Relaxed structures from a DFT study of interstitial F at the 1/2⟨111⟩ 71° mixed dislocation in Mo (Im-3m)

They can include metastable forms and reference structures, such as a clean host or a free molecule. Learned potentials proposed many of the starting structures, and made any amorphous part.

The defect in the perfect supercell (FMo216), relaxed in PBEsol with the first 24 atoms held:
217
Lattice="20.444 0 -0.9035 11.4997 19.9182 0 0 0 8.1315" pbc="T T T"
Mo 11.5 11.066 0
Mo 15.333 13.279 0
Mo 19.166 15.492 0
Mo 10.222 8.853 0.904
Mo 25.555 13.279 0.904
Mo 21.722 15.492 0.904
Mo 8.944 11.066 1.807
Mo 20.444 17.705 1.807
Mo 11.5 11.066 2.711
Mo 15.333 13.279 2.711
Mo 19.166 15.492 2.711
Mo 10.222 8.853 3.614
Mo 25.555 13.279 3.614
Mo 21.722 15.492 3.614
Mo 8.944 11.066 4.518
Mo 20.444 17.705 4.518
Mo 11.5 11.066 5.421
Mo 15.333 13.279 5.421
Mo 19.166 15.492 5.421
Mo 10.222 8.853 6.325
Mo 25.555 13.279 6.325
Mo 21.722 15.492 6.325
Mo 8.944 11.066 7.228
Mo 20.444 17.705 7.228
Mo 18.956 2.031 -0.073
Mo 7.672 -0.001 -0.001
Mo 3.859 2.214 -0.011
Mo 11.492 2.212 0.002
Mo 7.671 4.428 -0.001
Mo 15.314 4.431 0.006
Mo 3.845 6.649 -0.001
Mo 11.496 6.641 0.001
Mo 19.152 6.668 0.004
Mo 7.668 8.856 0.001
Mo 15.326 8.859 0.001
Mo 23.003 8.864 0
Mo 19.164 11.075 0.001
Mo 22.999 13.282 0.001
Mo 11.499 15.485 0
Mo 26.828 15.484 -0.003
Mo 15.342 17.688 -0.006
Mo 22.994 17.703 -0.002
Mo 11.503 19.901 0
Mo 26.809 19.904 -0.002
F 20.45 3.28 0.458
Mo 10.221 0 0.903
Mo 6.402 2.212 0.902
Mo 14.039 2.211 0.905
Mo 2.611 4.448 0.89
Mo 10.22 4.429 0.904
Mo 17.828 4.448 0.919
Mo 6.394 6.646 0.903
Mo 14.046 6.644 0.905
Mo 21.732 6.669 0.899
Mo 17.883 8.863 0.906
Mo 6.39 11.067 0.905
Mo 14.052 11.068 0.903
Mo 21.722 11.078 0.903
Mo 10.221 13.276 0.903
Mo 17.888 13.283 0.903
Mo 14.055 15.485 0.904
Mo 10.217 17.692 0.9
Mo 17.895 17.699 0.904
Mo 25.545 17.697 0.903
Mo 14.091 19.882 0.902
Mo 29.351 19.88 0.907
Mo 8.949 2.214 1.806
Mo 16.582 2.213 1.82
Mo 5.125 4.433 1.802
Mo 12.769 4.427 1.809
Mo 8.945 6.642 1.807
Mo 16.593 6.648 1.809
Mo 24.283 6.654 1.813
Mo 5.116 8.858 1.807
Mo 12.773 8.856 1.806
Mo 20.444 8.872 1.81
Mo 16.605 11.075 1.802
Mo 24.28 11.071 1.807
Mo 12.776 13.277 1.807
Mo 20.444 13.284 1.806
Mo 8.941 15.484 1.807
Mo 16.613 15.484 1.809
Mo 24.275 15.491 1.806
Mo 12.778 17.693 1.812
Mo 28.098 17.687 1.811
Mo 16.633 19.903 1.808
Mo 24.269 19.915 1.807
Mo 1.492 2.021 1.882
Mo 20.45 4.614 1.978
Mo 3.883 2.196 2.719
Mo 11.492 2.214 2.712
Mo 7.67 4.431 2.71
Mo 15.318 4.426 2.716
Mo 11.496 6.642 2.711
Mo 19.151 6.678 2.726
Mo 7.669 8.856 2.711
Mo 15.325 8.86 2.71
Mo 23.007 8.871 2.709
Mo 19.164 11.078 2.709
Mo 7.667 13.277 2.709
Mo 23 13.282 2.712
Mo 11.498 15.486 2.711
Mo 26.829 15.487 2.708
Mo 15.34 17.693 2.711
Mo 22.995 17.703 2.709
Mo 11.49 19.9 2.713
Mo 19.175 19.915 2.711
Mo 26.819 19.909 2.712
Mo 19.131 2.199 2.76
Mo 10.221 0 3.615
Mo 6.409 2.216 3.617
Mo 14.042 2.211 3.615
Mo 2.573 4.429 3.611
Mo 10.218 4.426 3.616
Mo 17.865 4.433 3.624
Mo 6.394 6.644 3.613
Mo 14.045 6.644 3.616
Mo 21.747 6.697 3.634
Mo 17.868 8.881 3.611
Mo 6.391 11.068 3.615
Mo 14.052 11.068 3.613
Mo 21.722 11.079 3.613
Mo 10.221 13.276 3.613
Mo 17.887 13.28 3.614
Mo 14.054 15.488 3.615
Mo 10.215 17.696 3.613
Mo 17.893 17.699 3.616
Mo 25.545 17.7 3.614
Mo 14.085 19.869 3.648
Mo 29.376 19.908 3.616
Mo 1.279 2.211 4.526
Mo 8.942 2.214 4.517
Mo 16.591 2.208 4.519
Mo 5.117 4.429 4.514
Mo 12.77 4.432 4.517
Mo 20.444 4.459 4.52
Mo 8.945 6.641 4.518
Mo 16.597 6.651 4.52
Mo 5.119 8.86 4.518
Mo 12.773 8.855 4.517
Mo 20.442 8.876 4.518
Mo 16.607 11.07 4.517
Mo 24.28 11.072 4.519
Mo 12.776 13.278 4.517
Mo 20.445 13.284 4.517
Mo 8.943 15.484 4.518
Mo 16.613 15.488 4.519
Mo 24.276 15.489 4.516
Mo 12.775 17.695 4.521
Mo 28.099 17.688 4.51
Mo 16.625 19.912 4.52
Mo 24.267 19.912 4.516
Mo 3.848 2.21 5.421
Mo 11.498 2.213 5.422
Mo 19.157 2.211 5.413
Mo 7.67 4.432 5.422
Mo 15.322 4.427 5.426
Mo 11.495 6.641 5.422
Mo 3.843 6.651 5.42
Mo 19.138 6.697 5.403
Mo 7.669 8.855 5.421
Mo 15.323 8.858 5.422
Mo 23.015 8.881 5.425
Mo 19.166 11.079 5.423
Mo 7.666 13.278 5.42
Mo 23 13.282 5.423
Mo 11.498 15.486 5.421
Mo 26.829 15.486 5.419
Mo 15.341 17.689 5.429
Mo 22.995 17.702 5.42
Mo 11.498 19.899 5.422
Mo 19.174 19.914 5.423
Mo 26.817 19.911 5.419
Mo 10.22 0 6.323
Mo 6.398 2.213 6.324
Mo 14.032 2.215 6.321
Mo 2.576 4.434 6.317
Mo 10.221 4.427 6.324
Mo 17.867 4.43 6.328
Mo 6.394 6.644 6.324
Mo 14.046 6.643 6.327
Mo 21.733 6.679 6.31
Mo 17.88 8.87 6.327
Mo 6.39 11.068 6.326
Mo 14.053 11.068 6.323
Mo 21.724 11.078 6.325
Mo 10.221 13.276 6.324
Mo 17.889 13.28 6.324
Mo 14.053 15.484 6.323
Mo 10.218 17.694 6.323
Mo 17.895 17.701 6.325
Mo 25.547 17.697 6.322
Mo 14.062 19.909 6.322
Mo 29.357 19.87 6.293
Mo 20.426 4.608 7.061
Mo 1.31 2.202 7.182
Mo 8.949 2.216 7.226
Mo 16.562 2.197 7.221
Mo 5.122 4.426 7.223
Mo 12.77 4.43 7.23
Mo 8.945 6.643 7.228
Mo 16.601 6.653 7.224
Mo 5.117 8.859 7.229
Mo 12.773 8.855 7.228
Mo 20.442 8.872 7.227
Mo 16.607 11.071 7.229
Mo 24.281 11.074 7.232
Mo 12.775 13.277 7.229
Mo 20.444 13.284 7.229
Mo 8.942 15.486 7.227
Mo 16.612 15.49 7.231
Mo 24.275 15.49 7.227
Mo 12.781 17.698 7.23
Mo 28.098 17.691 7.227
Mo 16.621 19.91 7.226
Mo 24.266 19.913 7.228
Mo 7.666 13.276 8.13
